Relaxed point defects in In2ZnSnAs4 (I-42m)

Each is one defect in a periodic cell, named by the atoms that it adds and removes. Nearby atoms may have rearranged, and its site needn't be the most stable one. Unless it was free, the lattice is the bulk crystal's, which may come from another functional.

One As vacancy (As23In12Sn6Zn6, charge +3), relaxed in r2SCAN:
47
Lattice="2.9919 -8.9757 -6.0032 2.9919 8.9757 -6.0032 8.9757 -2.9919 6.0032" pbc="T T T"
In 5.985 -3.005 -9.098
In 9.241 -0.323 -8.67
In 5.676 3.26 -8.68
As 4.395 -4.402 -7.454
As 7.452 -1.634 -7.394
As 4.368 1.464 -7.421
Sn 6.313 -5.65 -6.306
Zn 9.011 -3.002 -6.004
Zn 3.036 -2.92 -6.001
Sn 5.99 0.013 -5.961
Sn 11.976 -0.031 -5.958
Zn 8.956 2.977 -5.979
Sn 5.951 5.99 -5.97
As 13.464 -4.459 -4.567
As 10.381 -1.56 -4.558
As 7.565 1.543 -4.564
As 4.417 4.386 -4.593
As 7.591 -4.391 -4.475
As 4.418 -1.53 -4.55
In 9.027 -6.048 -2.996
In 11.899 -3.031 -3.027
In 5.952 -2.94 -2.995
In 2.97 0.046 -3.036
In 8.967 -0.007 -2.978
In 6.038 3.015 -3.048
As 10.526 -10.497 -1.462
As 1.47 -1.444 -1.472
As 4.582 1.427 -1.457
As 10.552 1.437 -1.468
As 7.443 -7.406 -1.387
As 10.521 -4.575 -1.42
As 4.575 -4.518 -1.393
As 7.405 -1.431 -1.425
As 7.424 4.564 -1.449
Zn 11.654 5.661 -0.313
Sn 8.964 -2.997 -0.018
Zn 6.035 0.032 -0.001
Zn 11.945 0.002 -0.036
Sn 8.96 2.957 -0.049
As 10.574 -7.406 1.385
As 7.406 -4.55 1.408
As 4.546 -1.399 1.385
As 10.537 -1.434 1.39
As 7.445 1.414 1.431
In 8.969 -5.973 2.956
In 5.99 -2.99 2.97
In 9.014 -0.029 2.956

One As vacancy (As23In12Sn6Zn6, charge -3), loosely relaxed in r2SCAN:
47
Lattice="2.9919 -8.9757 -6.0032 2.9919 8.9757 -6.0032 8.9757 -2.9919 6.0032" pbc="T T T"
Zn 6.254 -0.097 -11.783
In 7.991 0.322 -9.66
In 6.005 -2.999 -8.932
As 7.595 -1.451 -7.513
As 4.444 -4.443 -7.427
As 4.455 1.56 -7.439
Zn 8.971 -2.952 -6.039
Sn 5.977 -0.045 -6.013
Zn 3.024 3.01 -6.009
Sn 5.766 -6.168 -5.825
As 7.524 -4.424 -4.667
As 13.537 -4.456 -4.553
As 4.421 -1.583 -4.555
As 10.437 -1.55 -4.586
As 7.558 1.562 -4.605
As 4.456 4.474 -4.582
In 3.378 -6.253 -2.967
In 8.849 -5.997 -3.003
In 6.038 -3.026 -3.021
In 11.975 -3 -2.992
In 3.051 0.03 -2.982
In 8.979 -0.001 -3.022
In 5.995 2.997 -3.029
As 7.255 -7.575 -1.612
As 1.474 -1.455 -1.457
As 7.437 4.562 -1.451
As 10.506 -4.586 -1.442
As 4.601 -4.512 -1.375
As 7.411 -1.417 -1.419
As 10.545 1.443 -1.443
As 4.553 1.506 -1.424
As 10.681 -10.605 -1.302
Sn 9 -8.935 -0.075
Zn 6.104 -6.015 -0.071
Zn 11.951 -6.04 -0.004
Sn 8.991 -2.988 -0.004
Sn 3.087 -2.909 0.037
Zn 5.908 0.003 0.001
Sn 8.96 2.978 0.025
As 10.552 -1.42 1.44
As 7.376 1.408 1.447
As 10.687 -7.588 1.504
As 7.442 -4.54 1.464
As 4.387 -1.202 1.574
In 9.077 -6.039 2.97
In 5.996 -2.868 3.042
In 8.968 0.004 3.032

One As vacancy (As23In12Sn6Zn6, charge +1), relaxed in r2SCAN:
47
Lattice="2.9919 -8.9757 -6.0032 2.9919 8.9757 -6.0032 8.9757 -2.9919 6.0032" pbc="T T T"
In 5.976 -3.08 -8.985
In 9.199 -0.167 -8.812
As 4.474 1.542 -7.502
As 7.503 -1.567 -7.445
As 4.481 -4.472 -7.347
Zn 3.047 -2.951 -6.076
Zn 8.956 -3.032 -6.017
Sn 5.993 0.018 -5.986
Sn 11.969 -0.031 -5.997
Zn 8.942 2.981 -5.98
Sn 5.951 5.965 -5.998
Sn 5.713 -6.203 -5.665
As 7.489 -4.466 -4.624
As 10.378 -1.563 -4.593
As 4.427 -1.536 -4.567
As 4.419 4.39 -4.582
As 13.498 -4.496 -4.536
As 7.513 1.585 -4.537
In 9 -5.908 -3.056
In 6.07 -2.945 -3.058
In 11.953 -2.98 -3.041
In 8.981 0.02 -3.019
In 3.067 0.073 -2.988
In 2.947 -5.8 -2.91
In 5.927 2.984 -2.938
As 10.547 -10.502 -1.482
As 1.48 -1.44 -1.491
As 10.553 1.445 -1.469
As 7.473 -7.352 -1.413
As 4.632 -4.476 -1.428
As 10.547 -4.518 -1.44
As 7.434 -1.399 -1.437
As 7.423 4.558 -1.448
As 4.469 1.509 -1.318
Zn 11.648 5.641 -0.303
Zn 11.981 0.001 -0.056
Zn 5.992 0.061 -0.07
Sn 9 -2.952 -0.013
Sn 8.952 2.958 -0.028
As 10.57 -7.402 1.354
As 7.43 -4.538 1.393
As 4.562 -1.414 1.359
As 10.575 -1.414 1.425
As 7.417 1.419 1.443
In 8.989 -5.983 2.956
In 5.987 -2.996 2.972
In 9.057 0.065 2.999

One As vacancy (As23In12Sn6Zn6, charge -1), loosely relaxed in r2SCAN:
47
Lattice="2.9919 -8.9757 -6.0032 2.9919 8.9757 -6.0032 8.9757 -2.9919 6.0032" pbc="T T T"
In 6.024 -2.986 -8.993
In 6.412 2.576 -8.966
In 8.585 0.4 -8.944
As 4.484 -4.394 -7.445
As 7.555 -1.535 -7.427
As 4.464 1.545 -7.443
Zn 3.001 -3.063 -6.002
Zn 8.956 -3.025 -6.011
Sn 5.944 -0.059 -5.978
Sn 11.998 0.009 -5.96
Zn 3.018 3.003 -6.035
Sn 5.758 -6.169 -5.876
As 7.494 -4.47 -4.637
As 13.492 -4.447 -4.552
As 10.394 -1.576 -4.575
As 7.545 1.55 -4.609
As 4.435 4.441 -4.591
As 4.408 -1.605 -4.528
In 8.969 -5.927 -3.033
In 6.046 -3.02 -3.011
In 11.95 -2.977 -2.972
In 8.953 -0.002 -3.016
In 3.067 0.065 -3.006
In 5.995 2.988 -3.037
As 10.54 -10.458 -1.491
As 1.484 -1.427 -1.481
As 10.551 1.433 -1.469
As 7.419 4.573 -1.471
As 7.47 -7.387 -1.419
As 10.54 -4.569 -1.399
As 4.592 -4.538 -1.414
As 7.401 -1.42 -1.408
As 4.554 1.513 -1.432
Zn 11.647 5.687 -0.326
Zn 6.049 -5.948 0.012
Sn 3.013 -2.959 0.016
Sn 8.983 -2.98 0.004
Zn 5.905 0.018 -0.025
Sn 8.959 2.979 -0.046
As 10.561 -1.415 1.42
As 7.399 1.44 1.411
As 10.754 -7.628 1.525
As 7.448 -4.523 1.494
As 4.353 -1.222 1.498
In 9.096 -6.066 2.962
In 5.909 -2.875 2.964
In 9.046 0.094 2.969

One As vacancy (As23In12Sn6Zn6, charge +2, atomic moments summing to 0.5 μB), relaxed in r2SCAN:
47
Lattice="2.9919 -8.9757 -6.0032 2.9919 8.9757 -6.0032 8.9757 -2.9919 6.0032" pbc="T T T"
In 5.987 -3.044 -9.056
In 9.237 -0.278 -8.708
In 5.737 3.254 -8.723
As 4.437 -4.42 -7.429
As 7.473 -1.616 -7.41
As 4.396 1.483 -7.439
Zn 3.049 -2.942 -6.053
Sn 5.978 -5.981 -5.972
Zn 8.993 -3.024 -6.016
Sn 5.996 0.011 -5.965
Sn 11.976 -0.033 -5.968
Zn 8.957 2.974 -5.979
Sn 5.955 5.989 -5.981
As 13.488 -4.471 -4.561
As 7.553 -4.419 -4.552
As 10.377 -1.564 -4.574
As 4.422 -1.545 -4.563
As 7.543 1.566 -4.552
As 4.421 4.389 -4.6
In 9.01 -5.972 -3.026
In 11.921 -3.016 -3.042
In 6.015 -2.949 -3.028
In 8.973 0.006 -2.996
In 3.032 0.059 -3.018
In 5.986 3.012 -3.002
As 10.537 -10.486 -1.478
As 1.48 -1.433 -1.484
As 10.552 1.442 -1.468
As 7.43 4.566 -1.459
As 7.463 -7.384 -1.398
As 4.603 -4.498 -1.405
As 10.534 -4.55 -1.428
As 7.422 -1.42 -1.43
As 4.557 1.464 -1.42
Zn 11.655 5.666 -0.32
Sn 8.985 -2.975 -0.014
Zn 11.946 -0.003 -0.037
Zn 6.018 0.051 -0.046
Sn 8.957 2.965 -0.044
As 10.577 -7.401 1.375
As 7.42 -4.544 1.4
As 4.558 -1.398 1.374
As 10.548 -1.426 1.418
As 7.424 1.426 1.427
In 8.978 -5.972 2.957
In 5.997 -2.987 2.966
In 9.026 0.036 2.97

One As vacancy (As23In12Sn6Zn6, charge -2, atomic moments summing to 0.5 μB), loosely relaxed in r2SCAN:
47
Lattice="2.9919 -8.9757 -6.0032 2.9919 8.9757 -6.0032 8.9757 -2.9919 6.0032" pbc="T T T"
In 6.225 2.7 -8.986
In 6.034 -3.004 -8.918
As 7.604 -1.46 -7.489
As 4.488 -4.457 -7.408
As 4.42 1.539 -7.398
Zn 3.022 -3.061 -6.002
Zn 8.98 -2.96 -6.035
Sn 5.981 -0.053 -5.994
Zn 3.007 3.024 -5.981
Zn 3.031 8.859 -5.944
Sn 5.836 -6.191 -5.833
As 7.544 -4.426 -4.657
As 10.422 -1.558 -4.573
As 7.568 1.554 -4.604
As 4.458 4.464 -4.573
As 13.539 -4.454 -4.51
As 4.426 -1.591 -4.54
In 5.177 -8.58 -3.483
In 8.895 -5.975 -3.011
In 6.045 -3.037 -3.025
In 11.954 -3.002 -2.971
In 3.074 0.045 -2.979
In 8.972 -0.004 -3.006
In 6.022 3 -3.033
As 7.275 -7.521 -1.619
As 7.446 4.574 -1.45
As 10.619 -10.546 -1.368
As 4.57 -4.554 -1.438
As 10.526 -4.606 -1.414
As 1.482 -1.428 -1.448
As 7.419 -1.442 -1.412
As 10.55 1.446 -1.438
As 4.601 1.498 -1.435
Sn 8.947 -8.939 -0.066
Zn 6.065 -6.015 -0.08
Sn 9.003 -2.999 0.007
Sn 3.064 -2.944 0.015
Zn 5.945 0 -0.005
Sn 8.977 2.993 0.013
As 7.423 -4.543 1.448
As 7.405 1.428 1.444
As 10.657 -7.577 1.477
As 10.556 -1.426 1.452
As 4.383 -1.225 1.519
In 9.054 -6.02 2.979
In 5.967 -2.879 3.003
In 9.004 0.039 3.023

One Zn vacancy (As24In12Sn6Zn5, charge -2), loosely relaxed in r2SCAN:
47
Lattice="2.9919 -8.9757 -6.0032 2.9919 8.9757 -6.0032 8.9757 -2.9919 6.0032" pbc="T T T"
In 5.922 -2.947 -9.06
As 4.43 -4.432 -7.459
As 7.538 -1.554 -7.465
As 4.427 1.553 -7.458
Sn 5.951 -6.007 -5.977
Zn 8.995 -2.981 -6.029
Sn 5.984 -0.001 -6.016
Zn 3 2.991 -6.002
As 4.307 -7.648 -4.743
As 13.611 -4.323 -4.695
As 7.551 -4.42 -4.585
As 4.419 -1.561 -4.568
As 10.415 -1.551 -4.567
As 7.541 1.56 -4.559
As 4.433 4.436 -4.57
In 5.92 -8.914 -3.081
In 3.048 -6.043 -3.07
In 12.011 -3.044 -3.054
In 8.967 -5.985 -3
In 5.992 -3 -3.01
In 2.95 -0.061 -2.957
In 8.993 0.005 -2.995
In 5.977 3.004 -2.995
As 7.389 -7.416 -1.445
As 4.564 -4.576 -1.447
As 10.541 -4.548 -1.437
As 7.421 -1.435 -1.432
As 4.538 1.438 -1.443
As 10.535 1.448 -1.423
As 7.439 4.545 -1.439
As 10.63 -10.616 -1.267
As 1.381 -1.353 -1.294
Sn 8.99 -8.986 -0.047
Zn 6.006 -5.967 0.021
Zn 11.967 -6.016 -0.005
Sn 2.994 -2.984 -0.047
Sn 8.985 -2.992 0.012
Zn 5.96 0.003 0
Sn 9 3.016 0.055
As 10.521 -7.422 1.45
As 7.41 1.42 1.444
As 7.432 -4.54 1.477
As 4.552 -1.444 1.45
As 10.535 -1.434 1.461
In 9.053 -5.937 3.064
In 6.042 -2.914 3.066
In 8.911 -0.052 3.057

One Zn vacancy (As24In12Sn6Zn5, charge -1, atomic moments summing to 0.6 μB), loosely relaxed in r2SCAN:
47
Lattice="2.9919 -8.9757 -6.0032 2.9919 8.9757 -6.0032 8.9757 -2.9919 6.0032" pbc="T T T"
In 5.913 -2.928 -9.059
As 4.434 -4.425 -7.454
As 7.53 -1.544 -7.47
As 4.427 1.542 -7.461
Sn 5.948 -6.007 -5.972
Zn 8.985 -2.977 -6.038
Sn 5.982 -0.004 -6.008
Zn 3.003 2.99 -6.002
Sn 5.999 5.975 -5.985
As 4.274 -7.684 -4.791
As 13.644 -4.298 -4.734
As 7.55 -4.42 -4.584
As 4.415 -1.568 -4.558
As 10.409 -1.559 -4.571
As 7.539 1.56 -4.563
As 4.419 4.427 -4.556
In 5.906 -8.904 -3.074
In 3.048 -6.065 -3.056
In 12.02 -3.048 -3.061
In 8.971 -5.98 -3.003
In 6.001 -2.997 -3.005
In 2.974 -0.016 -2.965
In 8.985 -0.004 -2.996
In 5.985 3.002 -2.99
In 11.997 3.013 -2.935
As 7.385 -7.405 -1.452
As 4.555 -4.572 -1.454
As 10.547 -4.551 -1.443
As 7.421 -1.438 -1.424
As 4.547 1.445 -1.429
As 10.521 1.433 -1.417
As 7.435 4.542 -1.432
As 10.617 -10.591 -1.29
As 1.427 -1.398 -1.341
Sn 8.976 -8.977 -0.019
Zn 6 -5.97 0.029
Zn 11.97 -6.006 -0.008
Sn 8.993 -2.994 0.006
Zn 5.971 0.004 0
Sn 9.004 3.023 0.06
As 7.411 1.423 1.447
As 10.538 -7.416 1.454
As 7.425 -4.541 1.465
As 4.563 -1.428 1.464
As 10.535 -1.428 1.457
In 6.036 -2.937 3.076
In 8.929 -0.033 3.052

One Sn vacancy (As24In12Sn5Zn6, charge -4), relaxed in r2SCAN:
47
Lattice="2.9919 -8.9757 -6.0032 2.9919 8.9757 -6.0032 8.9757 -2.9919 6.0032" pbc="T T T"
Zn 5.988 -0.004 -11.948
In 6.136 -2.926 -8.895
In 8.893 -0.129 -8.91
In 5.852 2.922 -8.891
As 4.436 -4.408 -7.426
As 7.374 -1.378 -7.217
As 4.619 1.37 -7.212
Zn 8.916 -2.914 -6.135
Zn 3.078 2.913 -6.136
Sn 5.982 -6.003 -6.002
Sn 11.944 0.013 -5.985
Sn 5.981 5.952 -6.003
Zn 3.084 -2.894 -5.878
Zn 8.875 2.893 -5.89
As 4.622 -1.352 -4.772
As 7.321 1.347 -4.805
As 7.534 -4.408 -4.578
As 10.394 -1.574 -4.561
As 4.405 4.412 -4.559
As 4.425 -7.534 -4.509
As 13.532 -4.421 -4.484
In 5.838 -2.934 -3.109
In 3.062 -0.121 -3.108
In 8.883 0.12 -3.135
In 6.099 2.907 -3.128
In 8.96 -5.962 -2.992
In 11.965 2.989 -2.997
In 8.966 5.98 -3.005
In 12.038 -2.835 -2.896
As 7.411 -1.444 -1.506
As 4.536 1.44 -1.489
As 10.536 -10.528 -1.422
As 7.396 -7.425 -1.446
As 4.554 -4.563 -1.441
As 10.554 -4.54 -1.435
As 1.441 -1.42 -1.43
As 10.514 1.413 -1.444
As 7.409 4.525 -1.44
Zn 5.988 0.003 -0.069
Sn 8.968 -2.972 -0.032
Sn 9.014 3.019 0.013
As 10.556 -7.41 1.437
As 7.409 -4.553 1.418
As 4.546 -1.415 1.427
As 10.548 -1.437 1.429
As 7.416 1.44 1.429
In 9.006 0.005 3.003

One Sn vacancy (As24In12Sn5Zn6, charge -3, atomic moments summing to 0.6 μB), loosely relaxed in r2SCAN:
47
Lattice="2.9919 -8.9757 -6.0032 2.9919 8.9757 -6.0032 8.9757 -2.9919 6.0032" pbc="T T T"
Zn 5.997 -0.003 -11.973
In 8.929 -0.052 -8.953
In 6.048 -2.954 -8.932
In 5.889 2.943 -8.909
As 4.418 -4.422 -7.419
As 7.466 -1.472 -7.33
As 4.603 1.398 -7.25
Zn 3.056 2.931 -6.072
Sn 5.991 -6.006 -6.015
Zn 8.944 -2.966 -6.017
Sn 11.96 0.013 -5.991
Sn 5.981 5.96 -6.009
Zn 3.076 -2.897 -5.871
Zn 8.882 2.912 -5.877
As 4.614 -1.355 -4.778
As 7.326 1.37 -4.801
As 7.512 -4.422 -4.552
As 4.42 4.415 -4.551
As 4.418 -7.523 -4.532
As 13.52 -4.413 -4.519
As 10.406 -1.552 -4.546
In 5.83 -2.917 -3.096
In 3.063 -0.116 -3.109
In 8.876 0.123 -3.118
In 6.086 2.9 -3.107
In 8.969 -5.968 -2.988
In 8.97 5.983 -3.002
In 12.027 -2.874 -2.906
As 7.404 -1.435 -1.498
As 4.538 1.428 -1.487
As 10.538 -10.531 -1.425
As 7.404 -7.409 -1.425
As 4.561 -4.555 -1.432
As 10.549 -4.545 -1.427
As 1.448 -1.422 -1.438
As 10.521 1.413 -1.443
As 7.393 4.537 -1.446
Zn 5.983 0 -0.058
Sn 8.959 -2.973 -0.037
Sn 8.997 3.01 0.013
As 10.555 -7.411 1.444
As 7.411 -4.549 1.429
As 4.543 -1.422 1.434
As 10.543 -1.443 1.427
As 7.41 1.435 1.429
In 8.978 -5.983 3.006
In 8.998 0.001 2.998

One In vacancy (As24In11Sn6Zn6, charge -3), loosely relaxed in r2SCAN:
47
Lattice="2.9919 -8.9757 -6.0032 2.9919 8.9757 -6.0032 8.9757 -2.9919 6.0032" pbc="T T T"
In 5.991 -2.989 -8.993
As 4.682 1.735 -7.606
As 4.433 -4.428 -7.407
As 7.547 -1.53 -7.432
Zn 3.089 2.902 -6.118
Sn 5.94 -6.06 -5.955
Zn 8.974 -2.976 -5.996
Sn 5.902 0.033 -6.045
Zn 3.108 -8.87 -5.887
As 7.528 -4.427 -4.582
As 4.431 -1.595 -4.555
As 10.442 -1.559 -4.572
As 7.541 1.553 -4.604
As 4.416 4.432 -4.593
As 13.529 -4.392 -4.541
As 4.271 -7.281 -4.368
In 5.896 -8.897 -3.091
In 8.969 -5.967 -2.997
In 2.98 -0.05 -2.996
In 8.969 -0.007 -3.026
In 5.984 2.989 -3.035
In 5.888 -3.127 -2.929
In 12.047 -2.884 -2.897
As 4.245 -4.765 -1.678
As 7.399 -1.475 -1.46
As 10.546 -10.518 -1.398
As 7.402 -7.42 -1.444
As 10.563 -4.552 -1.416
As 1.403 -1.438 -1.397
As 4.55 1.427 -1.446
As 10.548 1.43 -1.449
As 7.424 4.544 -1.436
Zn 5.866 -5.886 -0.153
Sn 3.057 -3.056 -0.085
Sn 8.97 -3.006 -0.005
Zn 5.985 -0.021 -0.011
Sn 9.013 3 0.003
Sn 9.033 -8.875 0.059
Zn 11.875 -6.079 0.12
As 7.385 -4.573 1.406
As 4.529 -1.433 1.438
As 10.561 -1.439 1.411
As 7.43 1.435 1.431
As 10.706 -7.645 1.656
In 9.054 -6.037 2.914
In 6.006 -2.967 3.009
In 9.003 -0.006 3.009

One In vacancy (As24In11Sn6Zn6, charge -2, atomic moments summing to 0.6 μB), loosely relaxed in r2SCAN:
47
Lattice="2.9919 -8.9757 -6.0032 2.9919 8.9757 -6.0032 8.9757 -2.9919 6.0032" pbc="T T T"
In 6.006 -2.98 -9.003
As 4.703 1.733 -7.611
As 4.435 -4.415 -7.438
As 7.537 -1.536 -7.412
Zn 3.098 2.903 -6.115
Sn 5.949 -6.002 -5.97
Zn 8.989 -2.98 -5.991
Sn 5.901 0.038 -6.031
Zn 3.015 -8.933 -5.941
As 7.531 -4.412 -4.564
As 10.445 -1.564 -4.563
As 7.531 1.558 -4.592
As 4.413 4.421 -4.589
As 4.3 -7.403 -4.478
As 13.508 -4.409 -4.537
As 4.433 -1.592 -4.548
In 5.919 -8.906 -3.003
In 8.982 -5.965 -3.007
In 2.983 -0.037 -3.001
In 8.96 -0.013 -3.032
In 5.973 2.984 -3.02
In 5.89 -3.114 -2.912
In 12.055 -2.878 -2.889
As 4.239 -4.737 -1.652
As 10.538 -10.522 -1.433
As 7.42 -7.388 -1.421
As 10.56 -4.544 -1.422
As 7.397 -1.469 -1.449
As 1.427 -1.443 -1.399
As 4.534 1.426 -1.428
As 10.538 1.41 -1.444
As 7.418 4.54 -1.437
Zn 5.86 -5.883 -0.121
Sn 9.029 -8.911 0.047
Sn 3.05 -3.05 -0.044
Sn 8.975 -3.001 -0.002
Zn 5.985 -0.014 -0.007
Sn 9.004 2.995 -0.004
Zn 11.918 -6.041 0.068
As 7.4 -4.579 1.413
As 4.521 -1.411 1.445
As 10.57 -1.439 1.404
As 7.43 1.433 1.427
As 10.711 -7.586 1.59
In 9.038 -6.044 2.973
In 5.99 -2.981 3.007
In 9.008 -0.004 2.99

One interstitial As atom (As25In12Sn6Zn6, charge +1), relaxed in r2SCAN:
49
Lattice="2.9919 -8.9757 -6.0032 2.9919 8.9757 -6.0032 8.9757 -2.9919 6.0032" pbc="T T T"
In 5.853 -3.081 -9.099
In 8.934 -0.055 -9.001
As 7.442 -1.63 -7.518
As 4.431 1.49 -7.536
As 4.427 -4.433 -7.356
Zn 8.894 -2.969 -6.063
Sn 5.949 -0.056 -6.058
Zn 3.24 3.03 -6.142
Zn 3.013 -8.962 -5.976
Sn 6.011 -5.973 -5.954
Sn 11.907 -0.009 -5.993
Zn 8.915 2.941 -6.047
As 4.442 -7.55 -4.569
As 13.498 -4.384 -4.593
As 4.424 -1.59 -4.559
As 10.34 -1.585 -4.613
As 7.478 1.523 -4.633
As 4.454 4.464 -4.612
As 7.569 -4.411 -4.544
In 8.906 -0.028 -3.081
In 5.969 2.983 -3.071
In 3.005 -5.992 -3.028
In 8.943 -6.001 -2.975
In 6.006 -2.99 -2.988
In 11.881 -3.011 -3.046
In 3.141 -0.049 -2.89
As 10.472 1.499 -1.607
As 7.372 -7.457 -1.451
As 4.545 -4.557 -1.46
As 7.312 4.627 -1.539
As 10.434 -10.631 -1.369
As 10.542 -4.607 -1.444
As 1.455 -1.399 -1.414
As 7.422 -1.422 -1.425
As 4.599 1.495 -1.403
Sn 8.908 -3.105 -0.058
Sn 8.894 3.172 -0.083
Zn 11.944 -5.996 0.033
Sn 3.037 -2.976 -0.017
Zn 5.983 0 -0.012
As 9.805 0.526 0.677
As 10.523 -7.449 1.423
As 7.353 -4.626 1.402
As 10.504 -1.652 1.442
As 4.553 -1.397 1.411
As 7.388 1.42 1.424
In 9.067 -5.892 2.938
In 5.959 -3 2.921
In 8.917 -0.057 3.259

One interstitial As atom (As25In12Sn6Zn6, charge +3), loosely relaxed in r2SCAN:
49
Lattice="2.9919 -8.9757 -6.0032 2.9919 8.9757 -6.0032 8.9757 -2.9919 6.0032" pbc="T T T"
In 5.985 -2.976 -9.004
In 8.955 -0.026 -9.032
In 6.002 2.96 -8.994
As 4.466 -4.401 -7.404
As 7.522 -1.545 -7.444
As 4.416 1.563 -7.447
Zn 3.014 -8.946 -5.985
Sn 5.989 -5.988 -5.982
Zn 2.993 -3.04 -5.984
Zn 8.961 -2.938 -6.041
Sn 5.975 0.014 -6.037
Zn 3.088 3.019 -6.011
Sn 5.991 5.965 -5.999
As 4.439 -7.542 -4.568
As 7.585 -4.408 -4.589
As 10.431 -1.588 -4.606
As 4.408 -1.538 -4.595
As 7.509 1.587 -4.617
As 4.418 4.449 -4.553
As 13.565 -4.356 -4.528
In 8.969 0.003 -3.186
In 5.883 -3.085 -3.099
In 11.965 -2.964 -2.998
In 5.987 3.007 -3.036
In 8.862 -5.922 -2.895
In 3.093 -0.09 -2.874
As 10.606 -4.616 -1.459
As 7.356 4.627 -1.493
As 10.517 -10.579 -1.414
As 7.394 -7.478 -1.438
As 4.552 -4.566 -1.421
As 7.463 -1.493 -1.445
As 1.416 -1.444 -1.394
As 4.574 1.485 -1.438
As 10.476 1.496 -1.434
Sn 8.984 -8.988 -0.01
Zn 5.994 -6.018 -0.048
Sn 8.984 -3.209 0.004
Zn 5.888 -0.024 -0.015
As 8.976 0 0.013
Sn 8.961 3.23 -0.013
As 10.565 -7.47 1.431
As 10.52 -1.492 1.428
As 4.537 -1.445 1.429
As 7.436 1.484 1.408
As 7.353 -4.629 1.461
In 9.098 -5.929 2.902
In 5.981 -2.972 2.979
In 8.983 -0.002 3.17

One interstitial As atom (As25In12Sn6Zn6, charge -1), loosely relaxed in r2SCAN:
49
Lattice="2.9919 -8.9757 -6.0032 2.9919 8.9757 -6.0032 8.9757 -2.9919 6.0032" pbc="T T T"
As 5.214 -0.864 -10.122
In 8.98 0.006 -8.973
In 5.98 2.926 -9.008
In 6.204 -2.915 -8.849
As 4.501 -4.405 -7.434
As 4.447 1.654 -7.272
As 7.726 -1.534 -7.231
Sn 6.029 -5.96 -5.965
Zn 3.004 -3.003 -6.025
Sn 6.007 -0.016 -5.963
Zn 8.962 2.929 -6.027
Sn 5.89 5.88 -6.02
Zn 9.093 -3.075 -5.902
As 4.476 -7.544 -4.587
As 4.431 -1.588 -4.56
As 7.608 -4.444 -4.522
As 10.518 -1.631 -4.545
As 7.558 1.521 -4.536
As 4.309 4.403 -4.549
As 12.356 -5.553 -3.955
In 9.118 -6.011 -3.054
In 5.924 2.963 -3.065
In 5.986 -3.046 -3.004
In 8.989 -0.11 -3.044
In 2.971 -0.012 -3.031
In 11.938 2.943 -3.05
In 8.959 5.976 -2.996
In 12.063 -2.904 -2.874
As 10.557 -10.492 -1.508
As 7.475 -7.405 -1.451
As 1.425 -1.496 -1.499
As 10.515 1.346 -1.502
As 4.512 1.413 -1.457
As 7.343 4.525 -1.513
As 4.531 -4.596 -1.438
As 10.53 -4.509 -1.381
As 7.4 -1.497 -1.445
Sn 8.664 2.679 -0.219
Zn 5.744 -0.239 -0.117
Sn 8.994 -9 -0.016
Sn 8.918 -3.046 0.051
Zn 11.857 -0.007 0.063
As 7.134 1.143 1.317
As 10.553 -7.452 1.426
As 4.417 -1.556 1.439
As 7.339 -4.602 1.453
As 10.464 -1.457 1.46
In 8.979 0.142 2.918
Zn 9.039 -2.94 5.836

One interstitial As atom (As25In12Sn6Zn6, charge -3), loosely relaxed in r2SCAN:
49
Lattice="2.9919 -8.9757 -6.0032 2.9919 8.9757 -6.0032 8.9757 -2.9919 6.0032" pbc="T T T"
Zn 6.002 -0.026 -11.961
In 6.093 -2.893 -8.832
As 4.511 -4.422 -7.346
As 7.69 -1.471 -7.324
As 4.488 1.657 -7.318
Zn 3.034 -2.982 -5.981
Zn 9.055 -3.017 -5.996
Sn 6.029 -5.983 -5.919
Sn 6.03 0.028 -5.945
Zn 8.925 2.955 -5.914
Sn 5.922 5.974 -5.913
As 10.546 -1.64 -4.594
As 4.239 4.452 -4.589
As 4.473 -7.575 -4.497
As 7.621 -4.414 -4.529
As 4.444 -1.547 -4.518
As 13.66 -4.339 -4.356
As 7.512 1.564 -4.446
As 11.873 -6.09 -4.189
In 9.209 -5.95 -3.099
In 9.124 -0.072 -3.092
In 5.879 3.149 -3.063
In 3.036 -5.969 -2.984
In 6.002 -3.027 -2.963
In 2.954 0.025 -2.983
In 6.16 -8.91 -2.941
In 12.086 -2.924 -2.865
As 7.507 -1.465 -1.507
As 10.568 1.417 -1.518
As 4.524 1.501 -1.484
As 7.39 4.644 -1.546
As 10.68 -10.517 -1.38
As 4.54 -4.544 -1.375
As 1.423 -1.446 -1.43
As 7.474 -7.284 -1.319
As 10.561 -4.485 -1.339
Sn 8.187 2.253 -0.578
Zn 6.258 0.261 -0.278
Sn 9.042 -8.971 -0.028
Zn 11.864 0.001 -0.024
Sn 8.949 -2.998 0.06
As 4.593 -1.348 1.322
As 10.57 -7.407 1.452
As 7.355 -4.513 1.489
As 10.494 -1.405 1.451
As 6.556 0.582 2.08
In 9.006 0.222 2.896
In 8.974 -5.965 2.979
In 5.996 -2.828 3.03

One interstitial As atom (As25In12Sn6Zn6, charge +2, atomic moments summing to 0.5 μB), loosely relaxed in r2SCAN:
49
Lattice="2.9919 -8.9757 -6.0032 2.9919 8.9757 -6.0032 8.9757 -2.9919 6.0032" pbc="T T T"
Zn 5.996 -0.015 -11.958
In 5.843 -3.055 -9.074
In 8.941 -0.043 -9.004
As 4.479 1.447 -7.589
As 7.449 -1.618 -7.52
As 4.413 -4.463 -7.366
Zn 3.319 2.95 -6.192
Sn 6.01 -6 -5.97
Zn 8.869 -2.95 -6.039
Sn 5.978 -0.049 -6.049
Sn 11.883 0.001 -5.969
As 4.439 -7.564 -4.578
As 7.582 -4.455 -4.566
As 13.452 -4.415 -4.614
As 4.42 -1.591 -4.593
As 10.321 -1.572 -4.59
As 7.513 1.545 -4.633
As 4.428 4.487 -4.641
In 3.024 -5.986 -3.052
In 11.867 -3.022 -3.061
In 5.934 2.968 -3.111
In 8.987 -6.023 -2.984
In 5.978 -3.045 -3.042
In 8.866 -0.049 -3.047
In 3.141 -0.055 -2.91
As 7.227 4.668 -1.59
As 7.389 -7.45 -1.462
As 4.545 -4.568 -1.458
As 7.36 -1.468 -1.459
As 10.4 1.491 -1.519
As 10.539 -4.585 -1.428
As 1.438 -1.391 -1.429
As 4.607 1.474 -1.414
As 10.367 -10.687 -1.312
Sn 8.797 3.227 -0.151
Sn 8.891 -3.065 -0.076
Sn 3.044 -2.954 -0.05
Zn 5.969 -6.005 -0.047
Zn 11.933 -6.01 0.024
Zn 6.014 -0.009 -0.023
As 10.108 0.811 0.947
As 10.512 -7.45 1.432
As 7.384 -4.605 1.426
As 10.495 -1.558 1.428
As 4.554 -1.382 1.403
As 7.495 1.381 1.404
In 5.935 -3.003 2.902
In 9.052 -5.932 2.975
In 8.877 -0.168 3.332
